Relaxed structures: Fm-3m Rb2PbCl6(110) on Fm-3m Cs2SnCl6(110)

1 cell of Rb2PbCl6(110) on 1 of Cs2SnCl6(110), with [1-10] along [1-10]; the film is strained by +1.5% and +1.5% in the plane and −0.7% along its normal. The learned potential PET-MAD placed the film on the substrate, for up to three pairs of terminations. DFT then relaxed up to 6 Å on each side of the interface, with the rest of the substrate held and the rest of the film rigid, and the same atoms of each slab alone.

The interface (72 Cl, 10 Cs, 7 Pb, 14 Rb and 5 Sn atoms), relaxed in r2SCAN+rVV10:
108
Lattice="7.2744 0 0 0 10.2876 0 0 0 57.6" pbc="T T F"
Cl 5.512 0.003 7.3
Cl 1.758 10.284 7.3
Cl 0.001 2.454 9.027
Cl 7.268 7.829 9.021
Sn 7.272 10.285 8.962
Cs 3.639 2.467 9.063
Cs 3.639 7.818 9.054
Cl 1.714 10.283 10.751
Cl 5.558 10.285 10.751
Cl 1.918 5.147 10.908
Cl 5.355 5.141 10.906
Cs 0.002 2.559 12.651
Cl 3.631 2.695 12.661
Sn 3.638 5.145 12.667
Cl 3.639 7.597 12.662
Cs 0.002 7.729 12.651
Cl 1.904 5.144 14.398
Cl 5.371 5.144 14.398
Cl 1.734 0 14.568
Cl 5.541 0 14.568
Sn 0 0 16.301
Cl 0 2.452 16.301
Cs 3.637 2.572 16.301
Cs 3.637 7.716 16.301
Cl 0 7.836 16.301
Cl 1.734 0 18.035
Cl 5.541 0 18.035
Cl 1.904 5.144 18.205
Cl 5.371 5.144 18.205
Cl 3.635 2.692 19.945
Sn 3.636 5.144 19.941
Cl 3.636 7.597 19.944
Cs 7.273 2.567 19.956
Cs 7.271 7.722 19.958
Cl 1.901 5.145 21.673
Cl 5.367 5.144 21.675
Cl 1.722 0 21.886
Cl 5.534 0.003 21.886
Sn 7.264 0.002 23.627
Cl 7.266 2.454 23.634
Cs 3.625 2.571 23.598
Cs 3.628 7.721 23.596
Cl 7.262 7.838 23.636
Cl 1.71 0.001 25.364
Cl 5.542 0.005 25.365
Cl 5.44 5.14 25.444
Cl 1.797 5.152 25.442
Cl 3.605 2.607 27.239
Rb 7.254 2.582 27.201
Pb 3.617 5.147 27.219
Cl 3.627 7.688 27.235
Rb 7.257 7.71 27.202
Cl 5.443 0.011 28.968
Cl 5.418 5.14 28.998
Cl 1.813 5.157 28.998
Cl 1.769 10.283 28.967
Pb 7.243 0.004 30.753
Cl 7.253 2.544 30.759
Rb 3.61 2.56 30.768
Rb 3.609 7.738 30.768
Cl 7.235 7.752 30.761
Cl 1.771 0.001 32.535
Cl 5.441 0.009 32.535
Cl 5.408 5.143 32.529
Cl 1.803 5.152 32.529
Cl 3.597 2.603 34.315
Rb 7.244 2.586 34.315
Pb 3.606 5.148 34.313
Cl 3.615 7.693 34.312
Rb 7.242 7.71 34.312
Cl 1.771 0 36.092
Cl 5.441 0.008 36.092
Cl 5.408 5.145 36.097
Cl 1.803 5.153 36.097
Pb 7.243 0.004 37.875
Cl 7.252 2.549 37.875
Rb 3.605 2.567 37.874
Rb 3.607 7.729 37.877
Cl 7.234 7.747 37.877
Cl 1.771 0.001 39.659
Cl 5.441 0.009 39.659
Cl 5.408 5.143 39.654
Cl 1.803 5.152 39.654
Cl 3.597 2.603 41.439
Rb 7.244 2.586 41.439
Pb 3.606 5.148 41.437
Cl 3.615 7.693 41.437
Rb 7.242 7.71 41.436
Cl 1.771 0 43.216
Cl 5.441 0.008 43.216
Cl 5.408 5.145 43.221
Cl 1.803 5.153 43.221
Pb 7.244 0.004 45
Cl 7.256 2.549 44.966
Rb 3.604 2.587 44.983
Rb 3.609 7.705 44.983
Cl 7.227 7.747 44.964
Cl 5.362 5.14 46.732
Cl 1.845 5.157 46.73
Cl 5.471 0.013 46.833
Cl 1.733 10.28 46.837
Rb 7.247 2.82 48.337
Rb 7.235 7.473 48.334
Cl 3.584 2.605 48.498
Cl 3.617 7.685 48.502
Pb 3.602 5.146 48.611
Cl 5.492 5.135 50.258
Cl 1.712 5.155 50.26

The strained slab of Fm-3m Rb2PbCl6(110) alone (42 Cl, 7 Pb and 14 Rb atoms), relaxed in r2SCAN+rVV10:
63
Lattice="7.2744 0 0 0 10.2876 0 0 0 38.4" pbc="T T F"
Cl 5.489 5.102 6.821
Cl 1.694 5.175 6.826
Pb 3.595 5.144 8.465
Cl 3.539 2.606 8.608
Cl 3.65 7.682 8.589
Rb 7.255 2.835 8.746
Rb 7.213 7.467 8.746
Cl 5.459 0.027 10.268
Cl 1.733 10.253 10.265
Cl 5.354 5.12 10.357
Cl 1.841 5.185 10.361
Pb 7.236 0.002 12.083
Cl 7.262 2.544 12.117
Rb 3.606 2.6 12.085
Rb 3.604 7.705 12.082
Cl 7.207 7.749 12.127
Cl 1.764 0.001 13.864
Cl 5.433 0.009 13.864
Cl 5.401 5.144 13.859
Cl 1.796 5.152 13.859
Cl 3.589 2.604 15.644
Rb 7.237 2.586 15.644
Pb 3.598 5.148 15.643
Cl 3.608 7.693 15.642
Rb 7.234 7.711 15.642
Cl 1.763 0 17.421
Cl 5.433 0.008 17.421
Cl 5.401 5.145 17.426
Cl 1.796 5.153 17.426
Pb 7.236 0.005 19.205
Cl 7.245 2.55 19.204
Rb 3.597 2.567 19.204
Rb 3.6 7.73 19.206
Cl 7.226 7.747 19.206
Cl 1.764 0.001 20.988
Cl 5.433 0.009 20.988
Cl 5.401 5.144 20.983
Cl 1.796 5.152 20.983
Cl 3.589 2.604 22.768
Rb 7.237 2.586 22.768
Pb 3.598 5.148 22.767
Cl 3.608 7.693 22.766
Rb 7.234 7.711 22.766
Cl 1.763 0 24.545
Cl 5.433 0.008 24.545
Cl 5.401 5.145 24.551
Cl 1.796 5.153 24.55
Pb 7.236 0.004 26.33
Cl 7.248 2.549 26.295
Rb 3.596 2.587 26.312
Rb 3.602 7.705 26.313
Cl 7.22 7.747 26.294
Cl 5.354 5.14 28.062
Cl 1.837 5.157 28.06
Cl 5.464 0.013 28.162
Cl 1.726 10.28 28.167
Rb 7.239 2.82 29.666
Rb 7.228 7.474 29.663
Cl 3.577 2.606 29.827
Cl 3.61 7.686 29.832
Pb 3.594 5.146 29.941
Cl 5.484 5.135 31.587
Cl 1.704 5.155 31.59
